Relaxed structures from a DFT study of In on Co's site in Co (P63/mmc)

They can include metastable forms and reference structures, such as a clean host or a free molecule. Learned potentials proposed many of the starting structures, and made any amorphous part.

A periodic cell (Co95In, net moment 159.4 μB), relaxed in RPBE:
96
Lattice="10.0649 0 0 -5.0325 8.7165 0 0 0 12.2159" pbc="T T T"
Co 2.607 1.445 1.013
Co 7.465 1.444 1.013
In 0.004 1.455 1.013
Co 5.036 1.454 1.013
Co 3.788 3.639 1.013
Co 6.285 3.639 1.013
Co -1.289 3.714 1.013
Co 1.297 3.714 1.013
Co -2.512 5.812 1.013
Co 0.004 5.831 1.013
Co 2.52 5.812 1.013
Co 5.036 5.801 1.013
Co -3.719 7.921 1.013
Co 3.726 7.921 1.013
Co -1.238 7.982 1.013
Co 1.246 7.982 1.013
Co 2.519 2.906 3.043
Co 7.553 2.906 3.044
Co 5.036 7.266 3.043
Co 1.304 0.703 3.148
Co 3.79 0.723 3.057
Co 6.283 0.723 3.057
Co 8.769 0.703 3.148
Co 5.036 2.905 3.051
Co 0.004 2.955 3.148
Co -1.256 5.098 3.057
Co 1.264 5.098 3.057
Co 3.777 5.086 3.05
Co 6.295 5.086 3.051
Co -2.503 7.257 3.057
Co 0.004 7.265 3.061
Co 2.51 7.257 3.057
Co 0.004 1.454 5.112
Co 2.53 1.458 5.097
Co 5.036 1.457 5.09
Co 7.542 1.458 5.097
Co -1.264 3.64 5.097
Co 1.271 3.64 5.097
Co 3.779 3.634 5.083
Co 6.293 3.634 5.083
Co -2.515 5.811 5.09
Co 0.003 5.812 5.094
Co 2.522 5.811 5.09
Co 5.036 5.811 5.083
Co -3.769 7.98 5.097
Co -1.255 7.991 5.094
Co 1.261 7.991 5.094
Co 3.776 7.98 5.097
Co 1.269 0.723 7.121
Co 3.783 0.723 7.12
Co 6.289 0.723 7.12
Co 8.803 0.723 7.121
Co 0.003 2.915 7.121
Co 2.522 2.908 7.12
Co 5.036 2.907 7.12
Co 7.55 2.908 7.121
Co -1.254 5.093 7.121
Co 1.261 5.093 7.12
Co 3.778 5.086 7.12
Co 6.294 5.085 7.121
Co -2.507 7.262 7.121
Co 0.003 7.265 7.12
Co 2.513 7.262 7.12
Co 5.036 7.262 7.121
Co 0.004 1.454 9.13
Co 2.53 1.458 9.145
Co 7.542 1.458 9.145
Co -1.263 3.64 9.145
Co 1.271 3.64 9.145
Co 0.003 5.813 9.148
Co -3.769 7.98 9.145
Co -1.255 7.991 9.148
Co 1.261 7.991 9.148
Co 3.776 7.98 9.145
Co 5.036 1.457 9.152
Co 3.78 3.634 9.159
Co 6.293 3.634 9.159
Co -2.515 5.811 9.151
Co 2.522 5.811 9.151
Co 5.036 5.811 9.159
Co 1.303 0.704 11.094
Co 8.769 0.704 11.094
Co 0.004 2.955 11.094
Co 3.79 0.723 11.184
Co 6.283 0.723 11.184
Co 2.519 2.906 11.198
Co 5.036 2.906 11.191
Co 7.554 2.906 11.198
Co -1.256 5.098 11.184
Co 1.264 5.099 11.184
Co 3.777 5.087 11.19
Co 6.295 5.086 11.191
Co -2.503 7.257 11.184
Co 0.004 7.265 11.18
Co 2.51 7.257 11.184
Co 5.036 7.266 11.198

A periodic cell (Co95In, net moment 154.5 μB), relaxed in RPBE:
96
Lattice="10.0649 0 0 -5.0325 8.7165 0 0 0 12.2159" pbc="T T T"
Co 2.603 1.444 1.018
Co 7.462 1.444 1.018
In 0 1.453 1.018
Co 5.032 1.452 1.018
Co 3.784 3.637 1.018
Co 6.281 3.637 1.018
Co -1.294 3.712 1.018
Co 1.294 3.712 1.018
Co -2.515 5.812 1.018
Co 0 5.828 1.018
Co 2.515 5.812 1.018
Co 5.032 5.8 1.018
Co -3.724 7.919 1.018
Co 3.723 7.919 1.018
Co -1.243 7.981 1.018
Co 1.243 7.981 1.018
Co 2.515 2.905 3.05
Co 7.55 2.905 3.05
Co 5.032 7.265 3.05
Co 3.786 0.723 3.062
Co 6.279 0.723 3.062
Co 5.032 2.905 3.057
Co -1.261 5.096 3.062
Co 1.261 5.096 3.062
Co 3.774 5.085 3.057
Co 6.291 5.085 3.057
Co -2.507 7.256 3.062
Co 0 7.264 3.064
Co 2.507 7.256 3.062
Co 1.301 0.702 3.154
Co 8.764 0.702 3.154
Co 0 2.955 3.154
Co 0 1.453 5.114
Co 2.527 1.457 5.104
Co 5.032 1.456 5.095
Co 7.538 1.457 5.104
Co -1.267 3.639 5.104
Co 1.267 3.639 5.104
Co 3.775 3.633 5.088
Co 6.289 3.633 5.088
Co -2.519 5.81 5.095
Co 0 5.812 5.099
Co 2.519 5.81 5.095
Co 5.032 5.81 5.088
Co -3.772 7.979 5.104
Co -1.258 7.99 5.099
Co 1.258 7.99 5.099
Co 3.772 7.979 5.104
Co 1.265 0.723 7.126
Co 3.78 0.721 7.126
Co 6.285 0.721 7.126
Co 8.8 0.723 7.126
Co 0 2.913 7.126
Co 2.519 2.907 7.126
Co 5.032 2.906 7.126
Co 7.546 2.907 7.126
Co -1.256 5.092 7.126
Co 1.256 5.092 7.126
Co 3.775 5.084 7.126
Co 6.29 5.084 7.126
Co -2.509 7.262 7.126
Co 0 7.264 7.126
Co 2.509 7.262 7.126
Co 5.032 7.261 7.126
Co 0 1.453 9.138
Co 2.527 1.457 9.148
Co 7.538 1.457 9.148
Co -1.267 3.639 9.148
Co 1.267 3.639 9.148
Co -3.772 7.979 9.148
Co 3.772 7.979 9.148
Co 5.032 1.456 9.156
Co 3.775 3.633 9.164
Co 6.289 3.633 9.164
Co -2.519 5.81 9.156
Co 0 5.812 9.153
Co 2.519 5.81 9.156
Co 5.032 5.81 9.164
Co -1.258 7.99 9.153
Co 1.258 7.99 9.153
Co 1.301 0.702 11.098
Co 8.764 0.702 11.098
Co 0 2.955 11.098
Co 3.786 0.723 11.19
Co 6.279 0.723 11.19
Co 2.515 2.905 11.202
Co 5.032 2.905 11.195
Co 7.55 2.905 11.202
Co -1.261 5.096 11.19
Co 1.261 5.096 11.19
Co 3.774 5.085 11.195
Co 6.291 5.085 11.195
Co -2.507 7.256 11.19
Co 0 7.264 11.187
Co 2.507 7.256 11.19
Co 5.032 7.265 11.202

A periodic cell (Co95In, net moment 147.9 μB), relaxed in PBEsol:
96
Lattice="9.825 0 0 -4.9125 8.5087 0 0 0 11.9028" pbc="T T T"
In 0 1.418 0.992
Co 2.538 1.412 0.992
Co 4.912 1.416 0.992
Co 7.287 1.412 0.992
Co 3.692 3.55 0.992
Co 6.133 3.55 0.992
Co -1.263 3.619 0.992
Co 1.263 3.619 0.992
Co -2.454 5.674 0.992
Co 0 5.686 0.992
Co 2.454 5.674 0.992
Co 4.912 5.663 0.992
Co -3.638 7.732 0.992
Co 3.638 7.732 0.992
Co -1.216 7.793 0.992
Co 1.216 7.793 0.992
Co 3.695 0.706 2.984
Co 6.13 0.706 2.984
Co 2.455 2.835 2.972
Co 4.912 2.835 2.978
Co 7.37 2.835 2.972
Co -1.231 4.974 2.984
Co 1.231 4.974 2.984
Co 3.684 4.964 2.978
Co 6.141 4.964 2.978
Co -2.449 7.083 2.984
Co 0 7.091 2.983
Co 2.449 7.083 2.984
Co 4.912 7.092 2.972
Co 1.27 0.685 3.069
Co 8.555 0.685 3.069
Co 0 2.884 3.069
Co 0 1.418 4.977
Co 2.467 1.421 4.975
Co 4.912 1.421 4.965
Co 7.358 1.421 4.975
Co 3.685 3.546 4.957
Co 6.14 3.546 4.957
Co -1.236 3.553 4.975
Co 1.236 3.553 4.975
Co -2.459 5.671 4.965
Co 0 5.673 4.966
Co 2.459 5.671 4.965
Co 4.912 5.671 4.957
Co -3.682 7.789 4.975
Co -1.227 7.799 4.966
Co 1.227 7.799 4.966
Co 3.682 7.789 4.975
Co 1.233 0.706 6.943
Co 3.689 0.704 6.943
Co 6.136 0.704 6.943
Co 8.592 0.706 6.943
Co 0 2.842 6.943
Co 2.459 2.838 6.943
Co 4.912 2.837 6.943
Co 7.366 2.838 6.943
Co -1.226 4.97 6.943
Co 1.226 4.97 6.943
Co 3.685 4.963 6.943
Co 6.14 4.963 6.943
Co -2.45 7.089 6.943
Co 0 7.091 6.943
Co 2.45 7.089 6.943
Co 4.912 7.088 6.943
Co 0 1.418 8.909
Co 2.467 1.421 8.912
Co 4.912 1.421 8.922
Co 7.358 1.421 8.912
Co 3.685 3.546 8.929
Co 6.14 3.546 8.929
Co -1.236 3.553 8.912
Co 1.236 3.553 8.912
Co -2.459 5.671 8.922
Co 0 5.673 8.92
Co 2.459 5.671 8.922
Co 4.912 5.671 8.929
Co -3.682 7.789 8.912
Co -1.227 7.799 8.92
Co 1.227 7.799 8.92
Co 3.682 7.789 8.912
Co 1.27 0.685 10.818
Co 8.555 0.685 10.818
Co 0 2.884 10.818
Co 3.695 0.706 10.902
Co 6.13 0.706 10.902
Co 2.455 2.835 10.914
Co 4.912 2.835 10.908
Co 7.37 2.835 10.914
Co -1.231 4.974 10.902
Co 1.231 4.974 10.902
Co 3.684 4.964 10.908
Co 6.141 4.964 10.908
Co -2.449 7.083 10.902
Co 0 7.091 10.903
Co 2.449 7.083 10.902
Co 4.912 7.092 10.914

The perfect supercell (Co96, net moment 157.7 μB), relaxed in RPBE:
96
Lattice="10.0649 0 0 -5.0325 8.7165 0 0 0 12.2159" pbc="T T T"
Co 0 1.453 1.018
Co 2.516 1.453 1.018
Co 5.032 1.453 1.018
Co 7.549 1.453 1.018
Co -1.258 3.632 1.018
Co 1.258 3.632 1.018
Co 3.774 3.632 1.018
Co 6.291 3.632 1.018
Co -2.516 5.811 1.018
Co 0 5.811 1.018
Co 2.516 5.811 1.018
Co 5.032 5.811 1.018
Co -3.774 7.99 1.018
Co -1.258 7.99 1.018
Co 1.258 7.99 1.018
Co 3.774 7.99 1.018
Co 1.258 0.726 3.054
Co 3.774 0.726 3.054
Co 6.291 0.726 3.054
Co 8.807 0.726 3.054
Co 0 2.905 3.054
Co 2.516 2.905 3.054
Co 5.032 2.905 3.054
Co 7.549 2.905 3.054
Co -1.258 5.085 3.054
Co 1.258 5.085 3.054
Co 3.774 5.085 3.054
Co 6.291 5.085 3.054
Co -2.516 7.264 3.054
Co 0 7.264 3.054
Co 2.516 7.264 3.054
Co 5.032 7.264 3.054
Co 0 1.453 5.09
Co 2.516 1.453 5.09
Co 5.032 1.453 5.09
Co 7.549 1.453 5.09
Co -1.258 3.632 5.09
Co 1.258 3.632 5.09
Co 3.774 3.632 5.09
Co 6.291 3.632 5.09
Co -2.516 5.811 5.09
Co 0 5.811 5.09
Co 2.516 5.811 5.09
Co 5.032 5.811 5.09
Co -3.774 7.99 5.09
Co -1.258 7.99 5.09
Co 1.258 7.99 5.09
Co 3.774 7.99 5.09
Co 1.258 0.726 7.126
Co 3.774 0.726 7.126
Co 6.291 0.726 7.126
Co 8.807 0.726 7.126
Co 0 2.905 7.126
Co 2.516 2.905 7.126
Co 5.032 2.905 7.126
Co 7.549 2.905 7.126
Co -1.258 5.085 7.126
Co 1.258 5.085 7.126
Co 3.774 5.085 7.126
Co 6.291 5.085 7.126
Co -2.516 7.264 7.126
Co 0 7.264 7.126
Co 2.516 7.264 7.126
Co 5.032 7.264 7.126
Co 0 1.453 9.162
Co 2.516 1.453 9.162
Co 5.032 1.453 9.162
Co 7.549 1.453 9.162
Co -1.258 3.632 9.162
Co 1.258 3.632 9.162
Co 3.774 3.632 9.162
Co 6.291 3.632 9.162
Co -2.516 5.811 9.162
Co 0 5.811 9.162
Co 2.516 5.811 9.162
Co 5.032 5.811 9.162
Co -3.774 7.99 9.162
Co -1.258 7.99 9.162
Co 1.258 7.99 9.162
Co 3.774 7.99 9.162
Co 1.258 0.726 11.198
Co 3.774 0.726 11.198
Co 6.291 0.726 11.198
Co 8.807 0.726 11.198
Co 0 2.905 11.198
Co 2.516 2.905 11.198
Co 5.032 2.905 11.198
Co 7.549 2.905 11.198
Co -1.258 5.085 11.198
Co 1.258 5.085 11.198
Co 3.774 5.085 11.198
Co 6.291 5.085 11.198
Co -2.516 7.264 11.198
Co 0 7.264 11.198
Co 2.516 7.264 11.198
Co 5.032 7.264 11.198

A periodic cell (Co95In, net moment 154.7 μB), relaxed in RPBE:
96
Lattice="10.0649 0 0 -5.0325 8.7165 0 0 0 12.2159" pbc="T T T"
Co 2.603 1.444 1.018
Co 7.462 1.444 1.018
In 0 1.453 1.018
Co 5.032 1.452 1.018
Co 3.784 3.637 1.018
Co 6.281 3.637 1.018
Co -1.294 3.712 1.018
Co 1.294 3.712 1.018
Co -2.515 5.812 1.018
Co 0 5.828 1.018
Co 2.515 5.812 1.018
Co 5.032 5.8 1.018
Co -3.724 7.919 1.018
Co 3.723 7.919 1.018
Co -1.243 7.981 1.018
Co 1.243 7.981 1.018
Co 2.515 2.905 3.05
Co 7.55 2.905 3.05
Co 5.032 7.265 3.05
Co 3.786 0.723 3.062
Co 6.279 0.723 3.062
Co 5.032 2.905 3.057
Co -1.261 5.096 3.062
Co 1.261 5.096 3.062
Co 3.774 5.085 3.057
Co 6.291 5.085 3.057
Co -2.507 7.256 3.062
Co 0 7.264 3.064
Co 2.507 7.256 3.062
Co 1.301 0.702 3.154
Co 8.764 0.702 3.154
Co 0 2.955 3.154
Co 0 1.453 5.114
Co 2.527 1.457 5.104
Co 5.032 1.456 5.095
Co 7.538 1.457 5.104
Co -1.267 3.639 5.104
Co 1.267 3.639 5.104
Co 3.775 3.633 5.088
Co 6.289 3.633 5.088
Co -2.519 5.81 5.095
Co 0 5.812 5.099
Co 2.519 5.81 5.095
Co 5.032 5.81 5.088
Co -3.772 7.979 5.104
Co -1.258 7.99 5.099
Co 1.258 7.99 5.099
Co 3.772 7.979 5.104
Co 1.265 0.723 7.126
Co 3.78 0.721 7.126
Co 6.285 0.721 7.126
Co 8.8 0.723 7.126
Co 0 2.913 7.126
Co 2.519 2.907 7.126
Co 5.032 2.906 7.126
Co 7.546 2.907 7.126
Co -1.256 5.092 7.126
Co 1.256 5.092 7.126
Co 3.775 5.084 7.126
Co 6.29 5.084 7.126
Co -2.509 7.262 7.126
Co 0 7.264 7.126
Co 2.509 7.262 7.126
Co 5.032 7.261 7.126
Co 0 1.453 9.138
Co 2.527 1.457 9.148
Co 7.538 1.457 9.148
Co -1.267 3.639 9.148
Co 1.267 3.639 9.148
Co -3.772 7.979 9.148
Co 3.772 7.979 9.148
Co 5.032 1.456 9.156
Co 3.775 3.633 9.164
Co 6.289 3.633 9.164
Co -2.519 5.81 9.156
Co 0 5.812 9.153
Co 2.519 5.81 9.156
Co 5.032 5.81 9.164
Co -1.258 7.99 9.153
Co 1.258 7.99 9.153
Co 1.301 0.702 11.098
Co 8.764 0.702 11.098
Co 0 2.955 11.098
Co 3.786 0.723 11.19
Co 6.279 0.723 11.19
Co 2.515 2.905 11.202
Co 5.032 2.905 11.195
Co 7.55 2.905 11.202
Co -1.261 5.096 11.19
Co 1.261 5.096 11.19
Co 3.774 5.085 11.195
Co 6.291 5.085 11.195
Co -2.507 7.256 11.19
Co 0 7.264 11.187
Co 2.507 7.256 11.19
Co 5.032 7.265 11.202
